Relaxed surfaces of Ba11In6O3 (I4/mcm)

Miller indices refer to the conventional cell with roughly a = 15.6 Å, c = 11.2 Å. A slab's termination, or an adsorbate's site, needn't be the most stable one. Unless it was free, the lattice is the bulk crystal's, which may come from another functional.

A (501) slab (88 Ba, 48 In and 24 O atoms), relaxed in r2SCAN+rVV10 with the first 60 atoms held:
160
Lattice="15.3675 0 0 7.6838 28.8805 0 0 0 27.4329" pbc="T T F"
In 7.696 19.139 11.48
In 1.009 1.776 11.606
Ba 9.608 27.232 11.611
Ba 18.919 19.091 11.653
Ba 13.43 27.726 11.76
Ba 17.305 27.726 11.76
Ba 21.127 28.226 11.885
In 3.952 7.415 12.103
Ba 7.684 7.412 12.115
In 11.416 7.408 12.126
O 11.526 21.852 12.115
O 19.209 21.852 12.115
Ba 17.292 15.477 12.344
Ba 5.746 15.978 12.469
Ba 9.621 15.978 12.469
In 14.358 13.047 12.623
Ba 13.443 16.472 12.618
Ba 19.499 24.613 12.576
In 15.356 24.565 12.75
O 7.684 10.095 12.855
In 7.672 24.506 12.961
Ba 13.443 3.719 13.092
In 14.358 7.143 13.088
Ba 11.816 24.458 13.135
Ba 5.746 4.212 13.242
Ba 9.621 4.212 13.242
Ba 1.925 4.713 13.366
In 3.952 12.776 13.607
Ba 7.684 12.779 13.596
In 11.416 12.782 13.584
O 11.526 27.219 13.596
O 19.209 27.219 13.596
Ba 13.443 20.845 13.825
Ba 5.746 21.345 13.95
Ba 9.621 21.345 13.95
Ba 3.552 1.099 14.057
In 16.377 18.415 14.104
Ba 17.292 21.839 14.1
In 7.696 1.051 14.231
O 7.684 15.462 14.337
In 15.379 0.993 14.442
Ba 11.236 0.945 14.616
Ba 17.292 9.086 14.573
In 16.377 12.51 14.569
Ba 5.746 9.58 14.723
Ba 9.621 9.58 14.723
Ba 13.443 10.08 14.848
O 3.842 3.706 15.077
O 11.526 3.706 15.077
Ba 7.684 18.146 15.077
In 11.416 18.143 15.089
In 19.319 18.149 15.066
Ba 17.292 26.212 15.307
Ba 9.621 26.712 15.432
Ba 21.114 26.712 15.432
Ba 11.816 6.467 15.538
In 14.358 23.782 15.586
Ba 13.443 27.206 15.581
In 7.672 6.419 15.712
O 7.684 20.83 15.818
Ba 11.231 9.379 7.719
Ba 21.459 27.596 7.671
Ba 5.835 0.101 8.169
Ba 9.853 0.186 8.194
Ba 1.818 0.569 8.289
In 9.069 25.973 8.304
Ba 3.705 9.015 8.361
In 15.564 8.095 8.463
In 7.6 8.31 8.722
Ba 9.669 16.542 8.651
In 8.568 19.813 8.845
Ba 15.531 25.506 8.843
Ba 17.325 17.025 8.901
Ba 5.829 17.386 8.912
Ba 13.395 17.219 8.954
O 15.356 23.195 9.032
Ba 1.673 4.578 9.233
Ba 4.143 13.583 9.214
In 11.821 25.883 9.163
In 19.184 25.661 9.336
O 11.589 10.934 9.419
In 14.22 2.074 9.494
Ba 5.749 5.211 9.528
Ba 9.548 5.304 9.47
O 3.776 11.187 9.457
O 15.51 28.524 9.646
Ba 13.457 5.64 9.782
In 15.283 14.241 9.869
Ba 13.357 22.362 9.911
Ba 11.823 13.411 9.964
Ba 21.004 21.974 10.003
In 7.71 14.045 10.086
Ba 17.241 22.222 10.076
In 6.797 25.289 10.143
Ba 9.613 22.932 10.335
O 11.514 16.714 10.441
O 19.217 16.656 10.418
In 3.998 2.117 10.629
In 11.417 2.209 10.572
Ba 13.509 9.992 10.808
Ba 7.785 2.062 10.883
Ba 9.508 10.665 10.941
Ba 5.779 10.664 11.031
Ba 17.157 11.205 11.041
O 7.686 4.761 11.194
In 16.531 7.591 11.162
In 15.375 19.142 11.202
Ba 11.214 19.332 11.261
Ba 4.098 6.241 15.937
In 14.225 17.938 15.975
In 15.358 6.366 16.064
Ba 9.68 14.945 16.146
Ba 17.316 15.486 16.225
Ba 13.593 14.408 16.26
Ba 5.935 14.886 16.331
Ba 7.649 23.382 16.338
In 11.416 23.467 16.539
In 19.356 23.442 16.591
O 3.85 8.87 16.704
O 11.53 9.004 16.681
Ba 13.588 3.119 16.808
Ba 5.834 2.627 17.002
Ba 2.154 3.038 17.014
In 8.621 0.279 17.052
In 7.652 11.566 17.079
In 15.545 11.45 17.276
Ba 3.604 12.252 17.344
Ba 9.879 3.632 17.391
O 7.604 26.009 17.56
O 11.584 14.36 17.687
O 19.161 14.704 17.664
Ba 17.384 19.95 17.689
In 16.556 23.565 17.651
Ba 9.724 20.344 17.946
In 19.313 28.772 17.862
Ba 11.143 12.056 18.017
Ba 5.772 20.227 17.989
In 11.288 28.557 18.033
Ba 15.296 0.126 18.306
Ba 9.696 8.045 18.301
Ba 17.351 8.334 18.281
Ba 13.465 8.831 18.265
Ba 13.518 20.594 18.276
In 6.847 5.672 18.417
In 7.928 17.185 18.403
O 15.497 2.591 18.516
Ba 5.69 8.95 18.489
In 15.302 17.191 18.547
O 19.262 19.054 18.815
In 12.598 5.682 18.939
Ba 11.687 16.919 18.883
O 11.649 19.36 18.887
Ba 13.591 24.877 18.902
In 14.041 28.367 18.906
Ba 20.972 25.432 18.999
Ba 9.579 25.526 19.029
In 4.107 5.47 19.231
Ba 19.342 16.722 19.286
Ba 17.036 26.798 19.508
Ba 15.657 4.299 20.12

A (431) slab (88 Ba, 48 In and 24 O atoms), relaxed in r2SCAN+rVV10 with the first 62 atoms held:
160
Lattice="12.2099 0 0 -5.5636 36.3493 0 0 0 27.531" pbc="T T F"
In -1.513 16.073 11.637
Ba 7.923 25.039 11.593
In 2.296 11.539 11.712
O 5.862 16.694 11.831
In 4.395 25.765 11.754
Ba -3.025 34.869 11.831
O 3.08 34.869 11.831
In 7.33 7.624 11.909
In 1.028 17.316 12.026
In -2.782 21.85 11.951
Ba 3.801 8.35 12.07
Ba 7.374 1.007 12.181
Ba 0.784 26.957 12.224
Ba 5.477 36.041 12.199
Ba 8.04 18.312 12.338
Ba 4.228 18.88 12.516
In -2.827 28.204 12.518
O 1.27 0.884 12.572
In -0.183 9.916 12.645
Ba 5.855 28.892 12.8
Ba 3.708 2.076 12.946
Ba 8.401 11.161 12.92
Ba 0.675 20.681 13.08
In 1.871 30.506 13.221
Ba 0 3.248 13.313
O 6.105 3.248 13.313
O 3.323 21.423 13.313
In 4.776 12.34 13.404
Ba 5.971 22.165 13.545
Ba 8.502 4.42 13.68
Ba -1.755 31.686 13.705
Ba 0.792 13.954 13.825
In 6.829 32.931 13.981
O 10.94 5.613 14.054
In 9.473 14.642 14.108
Ba 2.419 23.966 14.109
Ba -1.394 24.534 14.287
Ba 4.835 5.49 14.445
Ba 1.169 6.805 14.427
Ba 5.862 15.889 14.402
In 5.619 25.531 14.6
Ba 2.845 34.496 14.556
In -2.782 20.996 14.675
In -0.683 35.222 14.717
O 3.566 7.977 14.794
Ba 9.671 7.977 14.794
O 0.784 26.152 14.794
In 2.252 17.081 14.872
In 4.35 31.307 14.913
Ba -1.277 17.807 15.032
In -4.05 26.773 14.989
Ba 2.296 10.464 15.144
Ba 1.27 0.065 15.187
Ba 5.963 9.149 15.161
Ba 2.962 27.77 15.301
In 9.869 1.312 15.481
O 8.401 10.342 15.535
Ba -0.85 28.338 15.479
In 6.949 19.373 15.608
Ba 6.34 2 15.763
Ba -1.37 11.534 15.908
Ba 3.323 20.618 15.883
Ba 5.466 31.314 7.925
Ba 8.751 5.713 8.234
Ba 0.274 5.341 8.272
Ba 5.725 24.078 8.289
Ba 0.738 15.691 8.447
In 4.274 14.306 8.465
Ba -1.667 33.433 8.541
Ba -2.841 23.26 8.557
O 3.513 23.579 8.651
In 1.97 32.021 8.749
In 7.402 2.196 8.843
Ba 1.86 25.24 8.823
In 3.428 6.656 8.941
O 10.889 7.158 8.903
In 2.121 12.473 8.995
Ba 3.298 35.353 9.022
In 9.418 16.403 9.052
O 8.219 25.45 9.065
Ba 6.9 27.75 9.146
In 6.081 7.745 9.189
Ba 0.871 9.083 9.169
Ba 5.892 17.628 9.176
Ba -1.63 26.846 9.224
In 6.857 34.256 9.386
Ba 9.14 9.425 9.46
In 5.081 0.541 9.7
In 2.353 18.477 9.686
Ba -1.135 19.432 9.695
Ba 5.734 11.242 9.814
O 0.702 27.701 9.821
Ba 1.282 1.558 9.933
Ba 3.119 28.812 9.874
O 5.712 29.99 10.075
In 9.931 2.972 10.256
In 7.06 21.147 10.252
O 8.348 11.758 10.406
Ba -1.399 12.719 10.366
Ba -0.381 30.14 10.425
Ba 3.241 21.993 10.469
Ba 5.675 4.426 10.781
Ba -4.146 31.215 10.815
Ba 7.421 14.463 11.033
In -0.401 23.511 10.994
O -1.742 32.519 10.997
In 2.207 5.147 11.254
Ba 4.329 32.425 11.437
Ba 10.901 6.53 11.486
Ba 3.658 15.166 11.539
Ba 0.674 33.771 11.567
Ba -4.346 30.093 15.949
Ba 7.163 12.722 16.086
In 2.339 3.583 16.404
O 0.987 12.745 16.523
In -0.296 21.819 16.471
O -1.702 30.807 16.506
Ba 10.841 4.814 16.606
Ba 3.37 13.982 16.569
Ba 0.977 31.716 16.642
Ba 7.823 23.425 16.666
In 7.136 5.919 16.989
In 4.298 24.006 17.035
O 5.857 15.187 17.197
Ba 0.783 25.459 17.343
Ba -2.715 33.464 17.263
Ba 8.422 16.235 17.425
Ba 3.514 7.613 17.539
In -0.114 8.261 17.504
Ba 5.664 33.96 17.488
In 0.51 35.077 17.494
Ba -0.284 14.959 17.579
O -1.362 17.437 17.554
Ba 4.661 17.602 17.695
In -2.804 26.488 17.672
In 4.346 30.407 17.697
O -4.206 35.658 17.675
In 8.572 0.044 17.908
In 4.717 11.022 17.925
In 4.766 4.31 18.02
Ba -2.71 19.897 18.125
Ba 8.381 9.484 18.158
Ba 0.932 18.459 18.189
Ba 5.824 27.068 18.312
O 3.275 19.946 18.384
In 2.05 28.751 18.359
Ba 3.375 0.768 18.464
Ba 11.79 1.35 18.458
Ba 1.077 11.463 18.807
In 9.41 12.961 18.845
Ba -1.743 29.723 18.837
O 8.201 22.005 18.902
O 10.986 3.735 19.027
Ba 5.854 21.185 18.991
In 6.901 30.814 18.962
Ba 2.105 22.01 19.06
Ba 8.487 3.466 19.275
Ba 0.763 5.043 19.519
Ba 5.931 14.011 19.458
Ba -2.527 23.581 19.837

A (321) slab (66 Ba, 36 In and 18 O atoms), relaxed in r2SCAN+rVV10 with the first 44 atoms held:
120
Lattice="12.2099 0 0 -0.4854 27.0546 0 0 0 27.6666" pbc="T T F"
In 6.949 22.392 11.714
O 1.27 2.095 11.805
In 7.33 8.867 11.885
Ba 7.497 15.794 11.881
Ba 3.801 9.571 12.124
In 2.296 12.78 12.118
Ba 3.684 16.339 12.12
Ba 3.708 3.24 12.307
Ba 3.323 23.512 12.324
In 10.697 17.296 12.539
In -0.303 24.719 12.735
Ba 0 4.365 12.801
O 6.105 4.365 12.801
O 5.862 17.892 12.801
In -0.183 11.065 12.867
In 1.028 18.488 13.062
Ba 8.502 5.489 13.294
Ba 8.401 12.272 13.277
Ba 8.04 19.444 13.482
In 9.428 23.003 13.484
Ba 7.923 26.212 13.478
Ba 4.228 19.99 13.721
In 4.395 26.916 13.717
O 10.94 6.634 13.796
In 4.776 13.391 13.887
Ba 4.835 6.469 14.171
Ba 1.27 0.995 14.315
Ba 1.169 7.778 14.298
Ba 0.792 14.95 14.483
Ba 0.675 21.718 14.479
In 9.869 2.203 14.743
O 3.566 8.903 14.791
Ba 9.671 8.903 14.791
In 9.473 15.603 14.838
O 3.323 22.43 14.791
Ba 6.34 2.855 15.099
Ba 5.971 23.142 15.103
Ba 5.963 10.027 15.284
Ba 5.862 16.81 15.267
Ba 2.296 11.336 15.41
In 2.356 4.414 15.695
O 8.401 11.172 15.786
In 2.252 17.943 15.865
Ba 2.419 24.87 15.861
Ba 9.267 20.949 7.938
Ba 8.787 7.373 8.008
Ba 0.299 6.993 8.064
Ba 8.942 0.764 8.233
In 7.482 3.899 8.308
Ba 8.123 14.847 8.347
In 11.728 26.595 8.517
In 3.424 8.296 8.829
O 10.894 8.755 8.859
In 5.181 2.259 9.026
In 4.587 15.636 8.965
Ba 4.613 22.546 8.972
Ba 0.8 23.313 9.028
In 6.104 9.266 9.146
O 10.704 22.31 9.168
Ba 1.278 2.989 9.325
Ba 0.865 10.681 9.266
Ba 0.904 17.448 9.271
In 2.198 14.088 9.497
Ba 9.196 10.891 9.654
In 9.997 4.433 9.761
In 9.487 17.803 9.844
O 3.447 24.43 9.933
Ba 9.394 24.352 10.115
Ba 5.571 12.525 10.318
Ba 5.889 18.874 10.334
Ba 5.685 25.946 10.323
Ba 5.674 5.847 10.431
O 8.383 13.422 10.411
Ba 2.137 26.715 10.743
O 8.086 26.988 10.689
In 2.392 20.282 10.814
In 2.226 6.503 10.991
Ba 11.046 14.119 11.014
Ba 11.056 20.786 11.214
Ba 10.919 7.834 11.358
Ba 11.012 0.933 11.453
Ba 7.472 2.325 11.596
Ba 10.897 18.725 16.02
Ba 10.783 25.39 16.023
Ba 10.829 5.585 16.244
Ba 10.839 12.322 16.208
In 9.281 22.01 16.208
In 5.686 26.444 16.383
In 7.159 6.611 16.736
Ba 7.12 13.457 16.77
In 7.026 20.076 16.826
In 8.688 0.624 17.018
O 1.011 13.518 16.958
O 0.778 26.837 17.038
Ba 3.546 14.669 17.364
In 4.767 4.88 17.531
Ba 3.523 8.2 17.461
In -0.109 8.905 17.508
O 5.923 15.849 17.578
Ba 3.49 21.543 17.573
Ba 3.512 1.381 17.685
Ba 11.808 1.957 17.697
In 11.763 22.42 17.867
Ba -0.255 15.682 18.136
In 4.694 11.442 18.23
Ba 8.372 9.988 18.289
Ba 8.312 16.575 18.312
O 10.98 4.252 18.521
O 10.638 18.061 18.489
Ba 7.863 24.489 18.644
In 4.398 25.047 18.594
Ba 8.488 3.929 18.755
Ba 4.782 18.09 18.849
Ba 1.084 11.986 19.089
Ba 0.799 5.418 19.159
O 3.134 19.759 19.152
Ba 0.84 25.454 19.193
In 9.764 13.231 19.32
Ba 9.448 20.13 19.289
Ba 0.887 19.246 19.384

A (312) slab (66 Ba, 36 In and 18 O atoms), relaxed in r2SCAN+rVV10 with the first 50 atoms held:
120
Lattice="12.2099 0 0 2.0536 29.4143 0 0 0 26.6613" pbc="T T F"
Ba 4.228 21.935 11.439
Ba 0 0 11.577
O 6.105 0 11.577
Ba 10.94 3.694 11.561
Ba 8.401 11.013 11.593
O 1.027 14.707 11.577
Ba 7.132 14.707 11.577
Ba 5.862 18.401 11.561
Ba 3.323 25.72 11.593
Ba 10.036 7.48 11.715
Ba 6.223 7.881 12.155
In 9.428 24.785 12.446
Ba 8.502 0.828 12.484
In 4.791 11.943 12.475
Ba 3.424 15.535 12.484
In 11.907 26.657 12.458
In 7.315 4.469 12.574
In 2.252 19.194 12.568
Ba 12.885 23.206 12.833
In 1.026 8.585 12.927
Ba 4.835 1.973 13.131
Ba 1.262 12.395 13.065
Ba 10.933 19.74 13.072
O 10.94 1.67 13.408
O 8.401 9.023 13.408
O 5.862 16.377 13.408
O 3.323 23.73 13.408
Ba 11.967 16.074 13.684
Ba 7.923 27.72 13.743
Ba 3.331 5.652 13.75
In 3.567 9.462 13.889
Ba 5.971 24.254 13.982
In 9.488 13.577 14.242
In 4.395 28.267 14.247
Ba 1.169 2.512 14.331
In 12.012 6.104 14.341
Ba 8.301 17.219 14.331
In 6.949 20.804 14.358
In 9.428 22.676 14.37
Ba 10.579 10.166 14.66
Ba 6.767 10.567 15.1
O 3.566 3.339 15.238
Ba 9.671 3.339 15.238
Ba 8.401 7.033 15.223
Ba 4.593 18.046 15.238
O 10.698 18.046 15.238
Ba 3.323 21.74 15.223
Ba 5.862 14.352 15.254
Ba 12.994 29.059 15.254
Ba 2.419 25.526 15.376
Ba 10.949 7.59 8.039
Ba 9.887 11.435 8.117
Ba 8.5 15.117 8.079
Ba 6.105 22.559 8.113
Ba 4.619 26.393 8.062
Ba 1.204 0.874 8.189
Ba 7.458 18.903 8.198
Ba 3.648 19.557 8.318
Ba 5.917 12.057 8.452
O 10.96 25.882 8.461
Ba 12.981 27.031 8.467
O 3.647 11.621 8.611
In 5.369 6.848 8.835
In 7.633 8.651 8.81
In 2.57 23.351 8.807
Ba 11.098 23.548 8.83
In 5 16.092 8.977
Ba 8.52 4.846 9.066
In 9.771 1.106 9.164
Ba 2.28 13.428 9.162
In 10.635 19.844 9.287
Ba 6.124 1.519 9.457
O 8.589 13.097 9.544
O 5.925 20.482 9.539
O 3.458 28.019 9.537
O 10.878 5.886 9.742
Ba 9.387 27.171 9.716
Ba 3.189 9.664 9.921
Ba 13.033 17.012 9.999
Ba 1.441 5.978 10.133
In 13.209 20.771 10.242
In 4.938 4.65 10.643
In 11.926 10.212 10.58
In 6.791 24.923 10.583
In 9.472 17.417 10.712
In 2.495 2.762 10.802
Ba 10.872 13.877 10.907
Ba 5.73 28.547 10.988
Ba 8.162 21.594 11.169
In 7.251 0.628 15.973
In 2.156 15.208 16.015
Ba 11.028 25.845 16.006
In 4.705 7.782 16.128
In 12.146 13.225 16.127
In 11.838 22.327 16.078
Ba 6.099 4.174 16.286
Ba 13.28 18.911 16.361
Ba 1.153 8.479 16.634
In 5.662 26.664 16.6
Ba 9.391 19.87 16.709
Ba 3.697 0.875 16.829
O 8.444 4.97 16.772
O 5.946 12.319 16.83
O 3.406 19.712 16.788
Ba 3.514 11.878 16.992
Ba 2.29 4.564 17.165
Ba 10.597 16.114 17.194
O 12.886 27.323 17.183
In 8.298 27.595 17.391
Ba 8.034 24.025 17.638
In 12.237 1.873 17.75
In 7.179 17.001 17.661
In 4.59 24.112 17.688
In 9.872 8.967 17.924
In 11.342 11.345 18.043
Ba 7.96 12.79 18.068
Ba 5.079 20.254 18.355
Ba 9.939 5.297 18.532
Ba 2.739 27.611 18.497
Ba 11.323 28.974 18.558
